Relaxed structures: P63/mmc Mg(0001) on Pm-3m NdZn(111)

19 cells of Mg(0001) on 7 of NdZn(111), with [7-810] along [2-31]; the film is strained by −0.2% and −0.2% in the plane and +0.2% along its normal. The learned potential PET-MAD placed the film on the substrate, for up to three pairs of terminations. DFT then relaxed up to 6 Å on each side of the interface, with the rest of the substrate held and the rest of the film rigid, and the same atoms of each slab alone.

The interface (Mg95Nd42Zn42), relaxed in r2SCAN+rVV10:
179
Lattice="-2.5823 13.418 0 -10.3292 -8.9453 0 0 0 38.4" pbc="T T F"
Nd -7.761 -4.49 7.095
Nd -10.344 -0.018 7.095
Nd -5.179 -0.018 7.095
Nd -7.761 4.455 7.095
Nd -2.597 4.455 7.095
Nd -5.179 8.928 7.095
Nd -2.597 13.4 7.095
Zn -10.342 -5.978 8.063
Zn -7.759 -1.506 8.063
Zn -2.595 -1.506 8.063
Zn -10.342 2.967 8.063
Zn -5.177 2.967 8.063
Zn -7.76 7.44 8.063
Zn -2.595 7.44 8.063
Nd -10.339 -2.991 9.184
Nd -5.175 -2.991 9.184
Nd -7.757 1.482 9.184
Nd -2.592 1.482 9.184
Nd -10.339 5.954 9.184
Nd -5.174 5.954 9.184
Nd -2.592 10.427 9.184
Zn -7.75 -4.475 10.192
Zn -10.332 -0.002 10.192
Zn -5.168 -0.002 10.192
Zn -0.003 -0.002 10.192
Zn -7.75 4.471 10.192
Zn -2.586 4.471 10.192
Zn -5.168 8.943 10.192
Nd -10.332 -5.966 11.351
Nd -7.75 -1.494 11.351
Nd -2.585 -1.494 11.351
Nd -10.332 2.979 11.351
Nd -5.167 2.979 11.351
Nd -7.75 7.452 11.351
Nd -2.585 7.452 11.351
Zn -10.329 -2.982 12.449
Zn -5.165 -2.982 12.449
Zn -7.747 1.491 12.449
Zn -2.582 1.491 12.449
Zn -10.329 5.964 12.449
Zn -5.165 5.964 12.449
Zn -2.582 10.436 12.449
Nd -7.747 -4.473 13.503
Nd -10.329 0 13.503
Nd -5.165 0 13.503
Nd 0 0 13.503
Nd -7.747 4.473 13.503
Nd -2.582 4.473 13.503
Nd -5.165 8.945 13.503
Zn -7.758 -1.473 14.418
Zn -2.555 -1.569 14.524
Zn -10.267 2.992 14.499
Zn -5.201 2.99 14.495
Zn -2.602 7.429 14.505
Zn -7.713 7.513 14.502
Zn -10.346 -5.944 14.653
Nd -10.298 -2.868 15.527
Nd -5.27 -2.867 15.541
Nd -2.658 1.429 15.529
Nd -5.173 5.93 15.511
Nd -10.3 5.955 15.514
Nd -2.416 10.435 15.534
Nd -7.725 1.433 15.563
Zn -5.31 8.915 16.383
Zn -2.549 4.619 16.544
Zn -10.335 -8.83 16.723
Zn -7.573 4.459 16.726
Zn -7.885 -4.627 16.782
Zn -10.445 -0.003 17.278
Zn -4.999 -0.149 17.457
Nd -2.267 -1.903 17.677
Nd -2.963 7.475 17.709
Nd -7.703 7.572 17.689
Nd -10.637 -5.833 17.842
Nd -7.803 -1.599 17.821
Nd -4.976 3.008 17.8
Nd -10.143 3.225 17.839
Zn -10.64 -2.643 18.475
Zn -2.715 0.935 18.494
Zn -7.562 1.457 18.523
Zn -10.498 6.458 18.485
Zn -5.075 -2.714 18.597
Zn -2.04 10.296 18.63
Zn -5.429 5.846 18.702
Mg -0.201 -0.035 19.748
Mg -7.045 -4.876 20.305
Mg -2.085 5.132 20.3
Mg -5.628 1.079 20.545
Mg -11.626 -0.748 20.555
Mg -7.882 3.265 20.585
Mg -6.553 9.347 20.633
Mg -3.322 -0.954 20.666
Mg -8.704 0.222 20.681
Mg -9.345 -2.906 20.803
Mg -2.59 2.168 20.802
Mg -10.22 5.287 20.845
Mg -7.328 6.307 20.789
Mg -4.347 7.256 20.828
Mg -3.647 10.286 20.766
Mg -6.37 -1.919 20.892
Mg -11.008 2.318 20.906
Mg -4.976 4.21 20.935
Mg -9.906 -6.017 20.963
Mg -10.573 -4.209 23.34
Mg -7.561 -3.293 23.326
Mg -4.534 -2.308 23.334
Mg -9.874 -1.13 23.299
Mg -6.883 -0.177 23.334
Mg -3.897 0.747 23.28
Mg -9.181 1.931 23.337
Mg -6.207 2.832 23.336
Mg -3.192 3.818 23.343
Mg -11.529 4.058 23.345
Mg -8.468 4.951 23.336
Mg -2.517 6.838 23.27
Mg -7.829 8.075 23.279
Mg -4.844 8.985 23.338
Mg -4.129 12.056 23.271
Mg -8.173 -6.32 23.369
Mg -12.186 0.947 23.354
Mg -0.893 1.649 23.366
Mg -5.527 5.936 23.402
Mg -9.999 -5.931 25.927
Mg -7.009 -4.989 25.927
Mg -9.319 -2.871 25.927
Mg -6.329 -1.929 25.927
Mg -3.339 -0.987 25.927
Mg -11.63 -0.752 25.927
Mg -0.349 -0.046 25.927
Mg -8.639 0.19 25.927
Mg -5.649 1.131 25.927
Mg -2.659 2.073 25.927
Mg -10.95 2.308 25.927
Mg -7.96 3.25 25.927
Mg -4.97 4.192 25.927
Mg -1.98 5.133 25.927
Mg -10.27 5.369 25.927
Mg -7.28 6.31 25.927
Mg -4.29 7.252 25.927
Mg -6.601 9.37 25.927
Mg -3.611 10.312 25.927
Mg -8.23 -6.324 28.526
Mg -10.54 -4.206 28.526
Mg -7.55 -3.264 28.526
Mg -4.56 -2.322 28.526
Mg -9.861 -1.145 28.526
Mg -6.871 -0.204 28.526
Mg -3.881 0.738 28.526
Mg -12.171 0.973 28.526
Mg -0.891 1.679 28.526
Mg -9.181 1.915 28.526
Mg -6.191 2.857 28.526
Mg -3.201 3.798 28.526
Mg -11.492 4.034 28.526
Mg -8.502 4.975 28.526
Mg -5.511 5.917 28.526
Mg -2.522 6.858 28.526
Mg -7.822 8.035 28.526
Mg -4.832 8.977 28.526
Mg -4.152 12.037 28.526
Mg -9.998 -5.931 31.146
Mg -7.008 -4.99 31.146
Mg -9.318 -2.871 31.146
Mg -6.328 -1.929 31.146
Mg -3.338 -0.988 31.146
Mg -11.629 -0.752 31.146
Mg -0.348 -0.046 31.146
Mg -8.639 0.189 31.146
Mg -5.649 1.131 31.146
Mg -2.659 2.073 31.146
Mg -10.949 2.308 31.146
Mg -7.959 3.25 31.146
Mg -4.969 4.191 31.146
Mg -1.979 5.133 31.146
Mg -10.27 5.368 31.146
Mg -7.28 6.31 31.146
Mg -4.29 7.251 31.146
Mg -6.6 9.37 31.146
Mg -3.61 10.312 31.146

The strained slab of P63/mmc Mg(0001) alone (Mg95), relaxed in r2SCAN+rVV10:
95
Lattice="-2.5823 13.418 0 -10.3292 -8.9453 0 0 0 24" pbc="T T F"
Mg -10.014 -5.893 6.79
Mg -7.024 -4.951 6.788
Mg -9.336 -2.832 6.787
Mg -6.345 -1.892 6.786
Mg -3.353 -0.948 6.786
Mg -11.645 -0.713 6.782
Mg -0.363 -0.007 6.785
Mg -8.656 0.227 6.788
Mg -5.666 1.17 6.786
Mg -2.677 2.11 6.787
Mg -10.967 2.346 6.786
Mg -7.977 3.288 6.785
Mg -4.985 4.229 6.784
Mg -1.996 5.17 6.783
Mg -10.286 5.407 6.784
Mg -7.296 6.348 6.787
Mg -4.306 7.289 6.783
Mg -6.617 9.409 6.785
Mg -3.626 10.349 6.789
Mg -8.243 -6.285 9.405
Mg -10.554 -4.166 9.407
Mg -7.564 -3.225 9.405
Mg -4.574 -2.281 9.406
Mg -1.582 -1.34 9.404
Mg -9.875 -1.105 9.407
Mg -6.885 -0.162 9.405
Mg -3.895 0.779 9.408
Mg -12.184 1.014 9.406
Mg -0.906 1.719 9.405
Mg -9.193 1.956 9.405
Mg -6.203 2.898 9.404
Mg -3.214 3.839 9.404
Mg -11.504 4.075 9.405
Mg -8.514 5.017 9.407
Mg -5.522 5.957 9.407
Mg -2.534 6.901 9.403
Mg -7.834 8.077 9.406
Mg -4.844 9.017 9.405
Mg -10.012 -5.893 11.998
Mg -7.022 -4.951 11.998
Mg -9.333 -2.832 11.998
Mg -6.343 -1.891 11.998
Mg -3.353 -0.949 11.998
Mg -11.643 -0.714 11.998
Mg -0.363 -0.008 11.998
Mg -8.653 0.228 11.998
Mg -5.663 1.17 11.998
Mg -2.673 2.111 11.998
Mg -10.964 2.347 11.998
Mg -7.974 3.288 11.998
Mg -4.984 4.23 11.998
Mg -1.994 5.171 11.998
Mg -10.284 5.407 11.998
Mg -7.294 6.348 11.998
Mg -4.304 7.29 11.998
Mg -6.614 9.409 11.998
Mg -3.624 10.35 11.998
Mg -8.243 -6.286 14.598
Mg -10.554 -4.167 14.598
Mg -7.564 -3.226 14.598
Mg -4.574 -2.284 14.598
Mg -1.584 -1.343 14.598
Mg -9.874 -1.107 14.598
Mg -6.884 -0.166 14.598
Mg -3.894 0.776 14.598
Mg -12.185 1.011 14.598
Mg -0.904 1.718 14.598
Mg -9.195 1.953 14.598
Mg -6.205 2.895 14.598
Mg -3.215 3.836 14.598
Mg -11.505 4.072 14.598
Mg -8.515 5.013 14.598
Mg -5.525 5.955 14.598
Mg -2.535 6.897 14.598
Mg -7.836 8.074 14.598
Mg -4.846 9.015 14.598
Mg -10.012 -5.893 17.218
Mg -7.022 -4.951 17.218
Mg -9.332 -2.833 17.218
Mg -6.342 -1.891 17.218
Mg -3.352 -0.949 17.218
Mg -11.643 -0.714 17.218
Mg -0.362 -0.008 17.218
Mg -8.653 0.228 17.218
Mg -5.662 1.169 17.218
Mg -2.672 2.111 17.218
Mg -10.963 2.346 17.218
Mg -7.973 3.288 17.218
Mg -4.983 4.229 17.218
Mg -1.993 5.171 17.218
Mg -10.284 5.406 17.218
Mg -7.293 6.348 17.218
Mg -4.303 7.29 17.218
Mg -6.614 9.408 17.218
Mg -3.624 10.35 17.218

The interface (Mg95Nd42Zn42), relaxed in r2SCAN+rVV10:
179
Lattice="-2.5823 13.418 0 -10.3292 -8.9453 0 0 0 38.4" pbc="T T F"
Zn -10.336 -5.971 7.022
Zn -7.754 -1.499 7.022
Zn -2.589 -1.499 7.022
Zn -10.336 2.974 7.022
Zn -5.171 2.974 7.022
Zn -7.754 7.447 7.022
Zn -2.589 7.447 7.022
Nd -10.335 -2.992 7.515
Nd -5.17 -2.992 7.515
Nd -7.753 1.481 7.515
Nd -2.588 1.481 7.515
Nd -10.335 5.953 7.515
Nd -5.17 5.953 7.515
Nd -2.588 10.426 7.515
Zn -7.755 -4.483 8.622
Zn -10.337 -0.01 8.622
Zn -5.173 -0.01 8.622
Zn -7.755 4.463 8.622
Zn -2.59 4.463 8.622
Zn -5.173 8.935 8.622
Zn -2.59 13.408 8.622
Nd -10.335 -5.966 9.943
Nd -7.753 -1.494 9.943
Nd -2.588 -1.494 9.943
Nd -10.335 2.979 9.943
Nd -5.17 2.979 9.943
Nd -7.753 7.452 9.943
Nd -2.588 7.452 9.943
Zn -10.331 -2.981 10.849
Zn -5.166 -2.981 10.849
Zn -7.748 1.492 10.849
Zn -2.584 1.492 10.849
Zn -10.331 5.964 10.849
Zn -5.166 5.964 10.849
Zn -2.584 10.437 10.849
Nd -7.747 -4.473 12.054
Nd -10.329 0 12.054
Nd -5.165 0 12.054
Nd 0 0 12.054
Nd -7.747 4.473 12.054
Nd -2.582 4.473 12.054
Nd -5.165 8.945 12.054
Zn -10.329 -5.964 13.108
Zn -7.747 -1.491 13.108
Zn -2.582 -1.491 13.108
Zn -10.329 2.982 13.108
Zn -5.165 2.982 13.108
Zn -7.747 7.454 13.108
Zn -2.582 7.454 13.108
Nd -10.33 -2.988 14.066
Nd -5.11 -2.961 14.129
Nd -2.573 1.476 14.067
Nd -10.332 5.981 14.099
Nd -5.194 5.955 14.128
Nd -2.577 10.431 14.091
Nd -7.73 1.471 14.154
Zn -7.674 -4.521 15.123
Zn -10.319 0.047 15.056
Zn -0.023 0.113 15.138
Zn -2.625 4.431 15.106
Zn -5.133 8.915 15.148
Zn -4.946 -0.078 15.183
Zn -7.865 4.461 15.162
Nd -7.827 -1.562 16.123
Nd -5.269 3.032 16.105
Nd -10.301 -5.776 16.187
Nd -2.486 7.263 16.205
Nd -7.666 7.443 16.217
Nd -10.544 3.031 16.283
Nd -2.279 -1.654 16.36
Zn -2.888 1.23 17.028
Zn -4.899 -2.951 17.226
Zn -7.903 1.548 17.247
Zn -10.321 6.117 17.269
Zn -5.164 5.887 17.392
Zn -10.447 -3.078 17.953
Nd -10.381 0.022 18.04
Nd -5.448 -0.016 18.116
Nd -7.468 -4.256 18.199
Nd -2.872 3.967 18.192
Nd -0.193 0.516 18.262
Nd -7.84 4.439 18.276
Nd -4.745 8.766 18.26
Zn -2.427 10.851 18.381
Mg -10.147 -4.962 20.092
Mg -4.317 -2.778 20.119
Mg -2.085 6.576 20.08
Mg -7.455 7.503 20.126
Mg -10.871 3.317 20.242
Mg -10.331 6.379 20.285
Mg -8.422 1.429 20.377
Mg -5.055 5.591 20.444
Mg -9.225 -1.856 20.458
Mg -3.22 0.51 20.517
Mg -5.548 2.552 20.466
Mg -3.858 11.569 20.683
Mg -11.892 0.474 20.868
Mg -6.396 -0.789 21.089
Mg -7.126 -3.97 21.274
Mg -0.302 1.181 21.305
Mg -2.593 3.529 21.279
Mg -7.998 4.477 21.325
Mg -4.634 8.562 21.322
Mg -10.618 -3.07 23.177
Mg -9.858 0.014 23.253
Mg -4.552 -1.133 23.431
Mg -6.902 1.046 23.444
Mg -12.219 2.2 23.401
Mg -5.164 -4.165 23.466
Mg -1.634 -0.179 23.541
Mg -3.926 1.921 23.476
Mg -9.244 3.027 23.532
Mg -6.154 4.04 23.544
Mg -11.408 5.17 23.538
Mg -8.575 6.296 23.515
Mg -2.539 8.057 23.509
Mg -8.371 -5.214 23.563
Mg -7.612 -2.092 23.583
Mg -3.283 5.106 23.601
Mg -5.627 7.048 23.576
Mg -4.839 10.25 23.632
Mg -0.942 2.889 23.673
Mg -10.035 -4.732 26.124
Mg -7.045 -3.791 26.124
Mg -4.055 -2.849 26.124
Mg -9.356 -1.672 26.124
Mg -6.366 -0.731 26.124
Mg -3.376 0.211 26.124
Mg -11.666 0.446 26.124
Mg -0.386 1.153 26.124
Mg -8.676 1.388 26.124
Mg -5.686 2.33 26.124
Mg -2.696 3.271 26.124
Mg -10.987 3.507 26.124
Mg -7.997 4.448 26.124
Mg -5.006 5.39 26.124
Mg -2.016 6.332 26.124
Mg -10.307 6.567 26.124
Mg -7.317 7.508 26.124
Mg -4.327 8.45 26.124
Mg -3.647 11.51 26.124
Mg -8.266 -5.126 28.724
Mg -5.276 -4.184 28.724
Mg -10.577 -3.007 28.724
Mg -7.587 -2.066 28.724
Mg -4.597 -1.124 28.724
Mg -1.607 -0.182 28.724
Mg -9.897 0.053 28.724
Mg -6.907 0.995 28.724
Mg -3.917 1.936 28.724
Mg -12.208 2.172 28.724
Mg -0.927 2.878 28.724
Mg -9.218 3.113 28.724
Mg -6.228 4.055 28.724
Mg -3.238 4.996 28.724
Mg -11.528 5.232 28.724
Mg -8.538 6.174 28.724
Mg -5.548 7.115 28.724
Mg -2.558 8.057 28.724
Mg -4.869 10.175 28.724
Mg -10.035 -4.733 31.344
Mg -7.045 -3.791 31.344
Mg -4.054 -2.85 31.344
Mg -9.355 -1.673 31.344
Mg -6.365 -0.731 31.344
Mg -3.375 0.211 31.344
Mg -11.665 0.446 31.344
Mg -0.385 1.152 31.344
Mg -8.675 1.388 31.344
Mg -5.686 2.329 31.344
Mg -2.695 3.271 31.344
Mg -10.986 3.506 31.344
Mg -7.996 4.448 31.344
Mg -5.006 5.389 31.344
Mg -2.016 6.331 31.344
Mg -10.306 6.567 31.344
Mg -7.316 7.508 31.344
Mg -4.326 8.45 31.344
Mg -3.647 11.51 31.344
